Relaxed surfaces of YPdSb (P63mc)

Miller indices refer to the conventional cell with roughly a = 4.6 Å, c = 7.3 Å. A slab's termination, or an adsorbate's site, needn't be the most stable one. Unless it was free, the lattice is the bulk crystal's, which may come from another functional.

A (10-12) slab (10 Pd, 10 Sb and 10 Y atoms), relaxed in r2SCAN+rVV10 with the first 8 atoms held:
30
Lattice="4.5581 0 0 0 10.8212 0 0 0 27.5704" pbc="T T F"
Pd 2.279 10.197 11.821
Sb 2.279 7.741 13.049
Pd 0 2.866 13.621
Y 2.279 4.675 13.627
Y 0 10.086 13.627
Sb 2.279 1.37 13.949
Pd 0 7.317 14.521
Sb 0 4.861 15.749
Sb 2.279 2.573 7.537
Y 0 4.755 8.273
Y 2.279 10.361 8.308
Sb 2.279 6.991 8.375
Pd 0 8.475 8.476
Pd 0 1.766 8.83
Sb 0 10.49 10.391
Y 2.279 2.171 10.753
Pd 2.279 5.603 10.799
Y 0 7.423 10.973
Sb 0 4.238 11.301
Y 0 1.857 16.279
Pd 2.279 10.79 16.324
Y 2.279 7.204 16.357
Sb 0 9.357 16.701
Pd 2.279 4.379 17.175
Sb 2.279 2.009 18.671
Pd 0 7.628 18.714
Pd 0 0.564 18.776
Y 0 4.269 19.029
Y 2.279 9.528 19.042
Sb 2.279 6.307 19.44

A (10-12) slab (20 Pd, 20 Sb and 20 Y atoms), relaxed in r2SCAN+rVV10 with the first 22 atoms held:
60
Lattice="9.1163 0 0 0 10.8212 0 0 0 28.7982" pbc="T T F"
Pd 0 2.866 12.149
Pd 4.558 2.866 12.149
Y 2.279 4.675 12.155
Y 6.837 4.675 12.155
Y 0 10.086 12.155
Y 4.558 10.086 12.155
Sb 2.279 1.37 12.477
Sb 6.837 1.37 12.477
Pd 0 7.317 13.049
Pd 4.558 7.317 13.049
Sb 0 4.861 14.277
Sb 4.558 4.861 14.277
Pd 2.279 10.807 14.849
Pd 6.837 10.807 14.849
Y 0 1.795 14.855
Y 4.558 1.795 14.855
Y 2.279 7.206 14.855
Y 6.837 7.206 14.855
Sb 0 9.311 15.177
Sb 4.558 9.311 15.177
Pd 2.279 4.437 15.749
Pd 6.837 4.437 15.749
Pd 0 2.168 8.12
Sb 0.001 10.453 8.744
Sb 4.558 10.561 8.852
Y 2.416 1.981 9.479
Y 6.7 1.98 9.479
Y -0.001 7.582 9.549
Y 4.559 7.607 9.547
Sb 4.558 4.247 9.626
Sb 0 4.294 9.642
Pd 2.293 5.735 9.678
Pd 6.823 5.736 9.678
Pd 2.247 9.987 10.295
Pd 6.869 9.985 10.292
Sb 2.282 7.716 11.623
Sb 6.835 7.716 11.624
Sb 2.279 1.989 16.98
Sb 6.837 1.979 16.97
Y 2.279 9.773 17.545
Y 0.001 4.308 17.571
Y 4.557 4.307 17.57
Pd 0.003 7.919 17.554
Pd 4.555 7.919 17.554
Y 6.837 9.781 17.622
Sb 6.837 6.46 17.845
Sb 2.279 6.468 17.878
Pd 4.569 1.51 18.419
Pd 9.105 1.51 18.419
Sb 0.172 9.915 19.835
Sb 4.386 9.915 19.835
Pd 2.279 4.92 19.998
Pd 6.837 4.899 19.971
Y 6.837 1.505 20.226
Y 2.279 1.551 20.217
Y 4.622 6.782 20.162
Y 9.052 6.782 20.162
Pd 6.837 9.379 20.483
Sb 0 3.567 20.684
Sb 4.558 3.568 20.684

A (10-13) slab (20 Pd, 20 Sb and 20 Y atoms), relaxed in r2SCAN+rVV10 with the first 22 atoms held:
60
Lattice="9.1163 0 0 2.2791 13.9646 0 0 0 25.7855" pbc="T T F"
Pd 4.558 1.004 11.13
Pd 9.116 1.004 11.13
Sb 2.279 5.897 11.511
Sb 6.837 5.897 11.511
Pd 4.558 7.428 11.478
Pd 9.116 7.428 11.478
Y 2.279 9.202 11.834
Y 6.837 9.202 11.834
Sb 2.279 12.322 11.86
Sb 6.837 12.322 11.86
Y 2.279 0.546 12.88
Y 6.837 0.546 12.88
Pd 4.558 11.621 13.222
Pd 9.116 11.621 13.222
Sb 4.558 2.55 13.603
Sb 9.116 2.55 13.603
Pd 2.279 4.081 13.57
Pd 6.837 4.081 13.57
Y 4.558 5.855 13.926
Y 9.116 5.855 13.926
Sb 4.558 8.974 13.952
Sb 9.116 8.974 13.952
Sb 9.119 5.163 7.561
Y 9.118 2.215 7.935
Y 2.057 7.233 8.795
Y 7.057 7.233 8.793
Pd 2.064 4.291 9.202
Pd 7.053 4.299 9.2
Sb 4.556 9.13 9.16
Sb 9.116 9.337 9.288
Pd 2.322 10.7 9.535
Sb 2.343 1.604 9.643
Sb 6.772 1.621 9.643
Pd 6.788 10.688 9.57
Y 4.534 12.461 9.804
Y 9.14 12.508 9.834
Y 4.557 3.822 10.725
Y 9.116 3.883 10.936
Y 6.832 11.107 15.036
Y 2.284 11.178 15.127
Pd 9.112 0.583 15.301
Pd 2.284 8.223 15.261
Pd 6.833 8.215 15.278
Pd 4.56 0.669 15.563
Sb 4.545 13.18 15.679
Sb 9.129 13.173 15.682
Y 2.273 2.494 16.102
Y 6.841 2.495 16.103
Sb 2.345 5.609 16.062
Sb 6.767 5.608 16.077
Pd 9.117 4.793 16.684
Pd 4.553 4.558 16.98
Y 4.537 7.775 17.101
Y 9.139 7.822 17.072
Pd 4.68 11.045 17.231
Pd 8.995 11.033 17.234
Sb 2.289 9.717 17.784
Sb 6.83 9.637 17.919
Y 6.835 12.947 17.906
Sb 4.557 2.039 18.075

A (20-23) slab (14 Pd, 14 Sb and 14 Y atoms), relaxed in r2SCAN+rVV10 with the first 18 atoms held:
42
Lattice="4.5581 0 0 2.2791 18.9556 0 0 0 25.3364" pbc="T T F"
Y 2.279 0.382 10.732
Pd 2.279 17.546 10.984
Pd 4.558 3.123 11.241
Sb 4.558 11.578 11.265
Y 2.279 13.982 11.503
Sb 4.558 16.112 11.522
Y 4.558 8.626 12.273
Pd 2.279 6.835 12.525
Sb 4.558 0.867 12.806
Pd 2.279 11.368 12.782
Y 2.279 3.271 13.044
Sb 4.558 5.401 13.063
Y 2.279 16.871 13.815
Pd 4.558 15.08 14.066
Pd 2.279 0.657 14.323
Sb 2.279 9.112 14.347
Y 4.558 11.516 14.585
Sb 2.279 13.645 14.604
Y 4.558 2.662 7.85
Pd 2.279 0.974 8.076
Sb 2.279 14.07 8.13
Sb 2.279 18.47 8.312
Pd 2.279 5.555 8.383
Y 4.558 16.31 8.447
Y 2.279 11.25 9.217
Pd 4.558 9.36 9.645
Sb 2.279 3.324 9.719
Sb 2.279 7.948 9.703
Pd 4.558 13.677 9.682
Y 4.558 5.835 10.016
Y 2.279 6.136 15.418
Pd 4.558 4.317 15.577
Pd 4.558 8.874 15.74
Y 4.558 0.863 16.134
Sb 4.558 17.418 16.105
Sb 2.279 2.897 16.167
Pd 2.279 15.966 16.446
Pd 2.279 12.293 16.871
Y 4.558 14.181 16.932
Sb 4.558 6.688 17.459
Y 2.279 8.926 17.64
Sb 4.558 11.056 17.756

A (0001) slab (8 Pd, 8 Sb and 8 Y atoms), relaxed in r2SCAN+rVV10 with the first 10 atoms held:
24
Lattice="4.5581 0 0 0 7.8949 0 0 0 30.1011" pbc="T T F"
Sb 0 2.632 13.025
Sb 2.279 6.579 13.025
Pd 2.279 1.316 13.809
Pd 0 5.263 13.809
Y 0 0 15.051
Y 2.279 3.947 15.051
Sb 2.279 1.316 16.725
Sb 0 5.263 16.725
Pd 0 2.632 17.509
Pd 2.279 6.579 17.509
Y 0 7.817 8.046
Sb 2.279 1.456 9.179
Sb 0 5.181 9.242
Pd 2.279 6.681 9.881
Pd 0 2.555 10.151
Y 2.279 4.029 11.235
Y 0 7.838 11.373
Y 2.279 3.965 18.702
Y 0 7.859 18.864
Sb 0 2.621 20.451
Sb 2.279 6.616 20.549
Pd 2.279 1.406 20.733
Pd 0 5.207 20.956
Y 2.279 3.947 22.14

A (10-12) slab (6 Pd, 6 Sb and 6 Y atoms), relaxed in RPBE with the first 6 atoms held:
18
Lattice="4.6413 0 0 0 10.9988 0 0 0 22.2829" pbc="T T F"
Sb 0 10.766 10.393
Y 2.321 2.148 10.98
Pd 2.321 5.81 10.975
Y 0 7.647 10.98
Sb 0 4.287 11.308
Pd 2.321 10.33 11.89
Sb 2.321 2.719 7.623
Y 0 4.967 8.286
Y 2.321 10.648 8.344
Sb 2.321 7.184 8.434
Pd 0 8.732 8.432
Pd 0 2.051 9.005
Pd 0 2.536 13.361
Sb 2.321 7.868 13.404
Pd 0 6.354 13.511
Y 2.321 4.511 13.674
Y 0 10.164 13.723
Sb 2.321 1.241 14.148

A (10-12) slab (6 Pd, 6 Sb and 6 Y atoms), relaxed in RPBE with the first 10 atoms held:
18
Lattice="4.6413 0 0 0 10.9988 0 0 0 22.2829" pbc="T T F"
Sb 2.321 2.719 6.373
Y 0 4.967 7.036
Y 2.321 10.648 7.094
Sb 2.321 7.184 7.184
Pd 0 8.732 7.182
Pd 0 2.051 7.755
Sb 0 10.766 9.143
Y 2.321 2.148 9.73
Pd 2.321 5.81 9.725
Y 0 7.647 9.73
Sb 0 4.371 10.18
Pd 2.321 10.285 10.589
Pd 0 2.515 12.126
Sb 2.321 7.879 12.166
Pd 0 6.385 12.3
Y 2.321 4.513 12.471
Y 0 10.16 12.462
Sb 2.321 1.228 12.889

A (10-12) slab (6 Pd, 6 Sb and 6 Y atoms), relaxed in RPBE with the first 8 atoms held:
18
Lattice="4.6413 0 0 0 10.9988 0 0 0 22.2829" pbc="T T F"
Sb 2.321 1.241 6.885
Y 0 10.164 7.31
Y 2.321 4.511 7.359
Pd 0 6.354 7.522
Sb 2.321 7.868 7.629
Pd 0 2.536 7.672
Pd 2.321 10.33 9.143
Sb 0 4.287 9.725
Y 0 7.527 10.095
Y 2.321 2.129 10.151
Pd 2.321 5.516 10.486
Sb 0 10.635 10.594
Pd 0 1.84 12.123
Pd 0 8.625 12.623
Y 2.321 10.523 12.669
Y 0 4.828 12.805
Sb 2.321 7.101 12.781
Sb 2.321 2.584 13.464

A (10-12) slab with H added as an adsorbate (1 H, 12 Pd, 12 Sb and 12 Y atoms), relaxed in RPBE with the first 20 atoms held:
37
Lattice="9.2827 0 0 0 10.9988 0 0 0 22.2829" pbc="T T F"
Sb 2.321 2.719 6.373
Sb 6.962 2.719 6.373
Y 0 4.967 7.036
Y 4.641 4.967 7.036
Y 2.321 10.648 7.094
Y 6.962 10.648 7.094
Sb 2.321 7.184 7.184
Sb 6.962 7.184 7.184
Pd 0 8.732 7.182
Pd 4.641 8.732 7.182
Pd 0 2.051 7.755
Pd 4.641 2.051 7.755
Sb 0 10.766 9.143
Sb 4.641 10.766 9.143
Y 2.321 2.148 9.73
Y 6.962 2.148 9.73
Pd 2.321 5.81 9.725
Pd 6.962 5.81 9.725
Y 0 7.647 9.73
Y 4.641 7.647 9.73
Sb 0 4.323 9.994
Sb 4.641 4.351 10.19
Pd 2.318 10.308 10.605
Pd 6.965 10.308 10.605
Pd 0 2.446 11.954
Sb 2.404 7.877 12.05
Sb 6.879 7.877 12.05
Pd 4.641 2.735 12.304
Pd 4.641 6.153 12.303
Y 2.044 4.652 12.46
Y 7.238 4.652 12.46
Y 0 10.188 12.455
Y 4.641 10.287 12.454
Pd 0 6.996 12.837
Sb 2.331 1.317 12.873
Sb 6.951 1.317 12.873
H 0 5.33 13.514

A (10-12) slab with H added as an adsorbate (1 H, 12 Pd, 12 Sb and 12 Y atoms), relaxed in RPBE with the first 16 atoms held:
37
Lattice="9.2827 0 0 0 10.9988 0 0 0 22.2829" pbc="T T F"
Sb 2.321 1.241 6.885
Sb 6.962 1.241 6.885
Y 0 10.164 7.31
Y 4.641 10.164 7.31
Y 2.321 4.511 7.359
Y 6.962 4.511 7.359
Pd 0 6.354 7.522
Pd 4.641 6.354 7.522
Sb 2.321 7.868 7.629
Sb 6.962 7.868 7.629
Pd 0 2.536 7.672
Pd 4.641 2.536 7.672
Pd 2.321 10.33 9.143
Pd 6.962 10.33 9.143
Sb 0 4.287 9.725
Sb 4.641 4.287 9.725
Y 2.383 2.128 10.137
Y 6.9 2.128 10.137
Y 4.641 7.603 10.13
Pd 2.316 5.636 10.245
Pd 6.967 5.636 10.245
Y 0 7.641 10.27
Sb 0 10.782 10.42
Sb 4.641 10.67 10.659
Pd 0 1.974 11.965
Pd 4.641 1.812 12.226
Pd 4.641 8.734 12.636
Sb 2.416 7.03 12.666
Sb 6.867 7.03 12.666
Y 2.033 10.403 12.67
Y 7.25 10.403 12.67
Y 4.641 4.737 12.79
Y 0 4.848 12.793
Pd 0 8.147 13.112
Sb 2.282 2.532 13.436
Sb 7 2.532 13.436
H 0 9.826 13.755

A (10-12) slab (12 Pd, 12 Sb and 12 Y atoms), relaxed in RPBE with the first 20 atoms held:
36
Lattice="9.2827 0 0 0 10.9988 0 0 0 22.2829" pbc="T T F"
Sb 2.321 2.719 6.373
Sb 6.962 2.719 6.373
Y 0 4.967 7.036
Y 4.641 4.967 7.036
Y 2.321 10.648 7.094
Y 6.962 10.648 7.094
Sb 2.321 7.184 7.184
Sb 6.962 7.184 7.184
Pd 0 8.732 7.182
Pd 4.641 8.732 7.182
Pd 0 2.051 7.755
Pd 4.641 2.051 7.755
Sb 0 10.766 9.143
Sb 4.641 10.766 9.143
Y 2.321 2.148 9.73
Y 6.962 2.148 9.73
Pd 2.321 5.81 9.725
Pd 6.962 5.81 9.725
Y 0 7.647 9.73
Y 4.641 7.647 9.73
Sb 0 4.334 10.042
Sb 4.641 4.349 10.166
Pd 2.315 10.312 10.604
Pd 6.968 10.312 10.604
Pd 0 2.56 12.08
Sb 2.429 7.891 12.102
Sb 6.853 7.891 12.102
Pd 4.641 2.734 12.292
Pd 4.641 6.167 12.312
Y 2.154 4.636 12.433
Y 7.129 4.637 12.433
Y 0 10.254 12.448
Y 4.641 10.298 12.454
Pd 0 7.028 12.657
Sb 2.331 1.33 12.885
Sb 6.952 1.33 12.885
